Relaxed surfaces of TiZr3Sr4O12 (P21)

Miller indices refer to the conventional cell with roughly a = 8.1 Å, b = 8.1 Å, c = 8.1 Å, beta = 90.2°. A slab's termination, or an adsorbate's site, needn't be the most stable one. Unless it was free, the lattice is the bulk crystal's, which may come from another functional.

A (010) slab (48 O, 16 Sr, 4 Ti and 12 Zr atoms), relaxed in r2SCAN with the first 31 atoms held:
80
Lattice="8.1161 0 0 0.0119 8.1231 0 0 0 30.1094" pbc="T T F"
O 0.153 7.959 11.894
O 2.026 4.245 13.425
O 4.277 6.103 13.43
O 6.165 0.196 13.704
O 0.189 1.958 13.721
Ti 0.034 8.112 13.715
Zr 0.006 4.067 13.846
Zr 4.064 4.064 13.831
Zr 4.076 8.122 13.841
O 7.946 6.168 14.039
O 1.968 7.936 14.044
O 3.859 2.024 14.243
O 6.1 3.886 14.256
Sr 1.911 1.887 15.857
Sr 6.044 1.912 15.854
O 0.432 3.954 15.89
O 3.762 4.509 15.874
Sr 6.088 6.025 15.868
Sr 1.883 6.148 15.873
O 4.276 7.766 15.886
O 7.975 0.164 15.971
O 3.851 2.021 17.507
O 6.102 3.878 17.502
Ti 8.094 0.011 17.792
O 7.939 6.165 17.798
O 1.963 7.927 17.78
Zr 4.052 0.001 17.918
Zr 0.006 4.056 17.923
Zr 4.064 4.059 17.908
O 6.161 0.187 18.121
O 0.182 1.955 18.116
O 0.373 3.97 7.705
O 3.883 4.446 7.723
O 4.384 7.92 7.703
O 8.003 0.224 7.816
Sr 5.997 1.778 7.902
Sr 1.814 1.982 7.89
Sr 1.973 5.909 7.899
Sr 5.89 5.987 7.909
O 3.736 2.013 9.372
O 6.098 3.727 9.374
O 7.813 6.177 9.612
O 1.969 7.795 9.599
Ti 8.093 8.094 9.63
Zr 8.096 4.041 9.728
Zr 4.022 8.098 9.721
Zr 4.058 4.025 9.752
O 6.183 0.314 9.934
O 0.329 1.967 9.927
O 2.03 4.417 10.035
O 4.447 6.092 10.03
O 3.849 0.317 11.777
O 4.333 3.606 11.779
O 7.721 4.178 11.785
Sr 6.229 6.25 11.845
Sr 6.247 1.991 11.855
Sr 2.047 2.078 11.871
Sr 2.068 6.22 11.858
O 2.035 4.245 18.302
O 4.302 6.097 18.264
O 0.133 8.012 19.891
O 3.946 0.386 19.962
Sr 6.259 1.914 20.002
O 4.41 3.681 19.962
O 7.716 4.156 19.964
Sr 1.98 2.034 20.096
Sr 2.028 6.154 20.117
Sr 6.166 6.216 20.069
O 6.153 0.032 21.738
O 0.012 1.983 21.734
O 2.028 4.091 21.69
O 4.07 6.116 21.682
Ti 0.08 8.1 21.692
O 1.954 0.007 21.903
Zr 4.085 0.073 21.927
Zr 4.136 4.015 21.906
Zr 8.068 4.077 21.926
O 0.018 6.184 21.888
O 3.991 2.037 22.36
O 6.105 4.121 22.382

A (100) slab (48 O, 16 Sr, 4 Ti and 12 Zr atoms), relaxed in r2SCAN with the first 34 atoms held:
80
Lattice="8.1161 0 0 0 8.1536 0 0 0 31.6486" pbc="T T F"
O 6.088 0.406 11.938
O 6.09 3.653 11.946
O 4.354 6.101 12.211
Sr 2.028 6.096 13.726
O 3.847 0.394 13.8
O 3.839 3.657 13.804
Sr 6.233 6.1 13.849
Sr 1.899 2.007 13.937
Sr 6.032 2.004 13.912
O 0.17 4.266 13.869
O 0.177 8.025 13.866
O 3.84 6.113 15.467
O 6.149 4.271 15.637
O 6.153 8.008 15.628
O 7.963 2.121 15.66
Ti 8.083 3.943 15.813
Zr 4.04 4.069 15.823
Ti 0.01 8.019 15.836
Zr 4.052 8.145 15.825
O 1.944 0.194 16.011
O 1.94 3.931 16.02
O 0.129 6.198 15.988
O 4.252 2.036 16.182
Sr 2.06 6.081 17.736
Sr 6.193 6.084 17.711
O 7.922 0.19 17.78
Sr 1.859 2.024 17.799
O 7.916 3.948 17.782
O 4.246 4.471 17.849
O 4.253 7.734 17.845
Sr 6.064 2.019 17.923
O 3.738 2.024 19.438
O 2.004 4.483 19.71
O 2.002 7.729 19.703
O 3.41 2.746 7.174
Zr 5.114 3.332 7.386
O 7.025 6.755 7.524
O 6.366 1.794 7.613
O 1.258 0.334 7.783
Ti 7.609 0.212 7.855
Sr 2.028 2.262 9.224
O 4.844 4.062 9.156
Sr 1.996 6.594 9.373
O 7.649 0.102 9.723
O 8.051 3.842 9.696
Sr 6.151 6.121 9.717
O 4.159 7.592 9.749
Sr 6.177 2.069 10.121
O 3.758 2.081 11.187
O 2.129 4.555 11.4
O 1.986 7.741 11.535
Zr 0.106 4.099 11.646
O 7.704 6.119 11.707
Zr 4.031 8.139 11.657
Zr 8.115 0.013 11.815
Zr 4.069 4.048 11.841
O 0.389 2.037 11.917
O 7.703 6.114 19.732
Zr 8.093 4.09 19.834
Zr 4.023 8.125 19.807
O 0.388 2.042 19.942
Zr 7.986 0.022 20.002
Zr 4.061 4.062 19.992
O 6.106 3.664 20.113
O 5.963 0.478 20.248
O 4.334 6.157 20.462
Sr 1.915 6.146 21.527
Sr 1.942 2.044 21.932
O 3.934 3.515 21.899
O 0.443 4.179 21.926
O 0.042 7.919 21.952
Sr 6.097 2.517 22.275
Sr 6.064 6.338 22.425
O 3.248 8.139 22.493
Ti 0.483 4.288 23.793
O 6.834 4.411 23.866
O 1.727 5.871 24.035
O 1.067 2.678 24.124
Zr 2.979 7.408 24.263
O 4.683 6.823 24.475

A (010) slab (48 O, 16 Sr, 4 Ti and 12 Zr atoms), relaxed in r2SCAN with the first 30 atoms held:
80
Lattice="8.1161 0 0 0.0119 8.1231 0 0 0 30.176" pbc="T T F"
O 6.165 0.196 12.055
O 0.189 1.958 12.072
Ti 0.034 8.112 12.067
Zr 0.006 4.067 12.198
Zr 4.064 4.064 12.183
Zr 4.076 8.122 12.193
O 7.946 6.168 12.391
O 1.968 7.936 12.395
O 3.859 2.024 12.595
O 6.1 3.886 12.607
Sr 1.911 1.887 14.208
Sr 6.044 1.912 14.205
O 0.432 3.954 14.241
O 3.762 4.509 14.226
Sr 6.088 6.025 14.22
Sr 1.883 6.148 14.225
O 4.276 7.766 14.237
O 7.975 0.164 14.322
O 3.851 2.021 15.858
O 6.102 3.878 15.854
Ti 8.094 0.011 16.144
O 7.939 6.165 16.149
O 1.963 7.927 16.132
Zr 4.052 0.001 16.27
Zr 0.006 4.056 16.274
Zr 4.064 4.059 16.259
O 6.161 0.187 16.472
O 0.182 1.955 16.467
O 2.028 4.237 16.684
O 4.269 6.099 16.672
O 4.011 2.037 7.635
O 6.122 4.156 7.671
Zr 4.146 4.004 8.124
O 1.938 0.034 8.182
Zr 4.105 0.095 8.16
Zr 8.07 4.048 8.173
O 0.022 6.215 8.204
O 4.072 6.131 8.337
O 6.168 0.046 8.379
O 0.004 1.981 8.388
O 2.031 4.094 8.356
Ti 0.098 8.085 8.353
Sr 2.012 2.092 10.036
Sr 2.099 6.114 9.965
Sr 6.118 6.161 9.977
O 3.947 0.424 10.108
Sr 6.237 1.932 10.133
O 4.417 3.683 10.063
O 7.701 4.157 10.116
O 0.161 7.993 10.22
O 2.031 4.2 11.685
O 4.247 6.102 11.698
O 3.856 0.319 18.289
Sr 2.03 2.047 18.292
Sr 6.277 1.977 18.303
O 4.341 3.614 18.268
O 7.724 4.175 18.29
Sr 2.016 6.25 18.265
Sr 6.255 6.278 18.279
O 0.14 7.971 18.345
O 2.021 4.426 20.036
O 4.448 6.099 20.039
O 6.154 0.302 20.173
O 0.314 1.977 20.18
Zr 4.05 4.034 20.349
Ti 8.117 8.066 20.335
Zr 8.099 4.038 20.386
Zr 4.036 8.103 20.38
O 7.8 6.147 20.48
O 1.983 7.776 20.48
O 3.677 2.02 20.66
O 6.091 3.696 20.684
O 8.028 0.189 22.247
Sr 6.088 1.744 22.181
Sr 1.786 1.9 22.204
Sr 1.941 5.931 22.196
Sr 5.906 6.029 22.169
O 3.891 4.492 22.338
O 0.37 3.945 22.392
O 4.366 7.948 22.389

A (001) slab (48 O, 16 Sr, 4 Ti and 12 Zr atoms), relaxed in r2SCAN with the first 37 atoms held:
80
Lattice="8.1231 0 0 0 8.1536 0 0 0 30.1844" pbc="T T F"
O 7.76 2.041 11.978
O 6.097 4.496 11.975
O 6.093 7.76 11.982
Zr 4.053 0.018 12.184
Zr 8.118 0.008 12.19
Zr 4.058 4.095 12.185
Zr 8.116 4.085 12.178
O 2.014 0.42 12.394
O 2.018 3.683 12.387
O 0.351 6.118 12.391
O 4.503 2.052 12.487
O 4.236 4.501 14.223
Sr 2.09 6.135 14.205
Sr 6.202 6.15 14.168
O 4.228 7.747 14.221
O 7.918 0.146 14.291
Sr 1.878 2.069 14.334
O 7.927 3.883 14.287
Sr 6.139 2.053 14.368
O 3.943 2.037 15.816
O 1.946 4.205 16.057
O 7.947 6.032 16.101
O 1.944 7.964 16.063
Zr 4.044 0.004 16.243
Zr 4.055 4.08 16.242
Ti 8.1 4.211 16.221
Ti -0.001 0.134 16.264
O 6.153 0.129 16.428
O 0.152 1.956 16.384
O 6.156 3.887 16.422
O 4.156 6.113 16.669
Sr 1.96 6.13 18.117
O 0.181 4.223 18.194
Sr 6.221 6.146 18.151
O 0.172 7.959 18.198
O 3.863 0.424 18.262
O 3.871 3.671 18.264
O 4.132 2.023 7.651
Zr 4.023 0.066 8.116
O 1.95 4.024 8.078
Zr 4.025 4.002 8.124
O 8.099 6.006 8.141
O 1.942 8.102 8.051
Ti 0.007 0.14 8.324
O 6.194 4.014 8.318
Ti 0.002 4.232 8.296
O 4.09 6.099 8.27
O 6.194 8.137 8.297
O 0.007 1.935 8.409
Sr 2.005 6.144 9.844
Sr 6.116 6.139 9.913
Sr 6.07 2.063 10.012
O 3.924 0.374 10.068
Sr 1.908 2.085 10.07
O 3.936 3.701 10.077
O 0.206 4.218 10.122
O 0.196 7.976 10.118
O 3.625 6.128 11.827
Sr 6.029 2.059 18.23
Sr 1.887 2.075 18.286
O 7.696 2.042 20.087
O 6.079 4.547 20.148
O 3.584 6.128 20.059
O 6.077 7.71 20.155
Zr 4.048 0.039 20.331
Zr 4.051 4.066 20.334
Zr 8.107 4.094 20.342
Zr 8.109 8.152 20.348
O 2.006 0.471 20.456
O 2.009 3.63 20.458
O 0.404 6.121 20.535
O 4.536 2.051 20.588
Sr 2.278 6.127 22.179
Sr 6.013 6.128 22.156
Sr 6.221 2.041 22.287
Sr 1.811 2.05 22.273
O 7.976 0.29 22.376
O 7.976 3.787 22.37
O 4.122 4.43 22.362
O 4.119 7.829 22.361
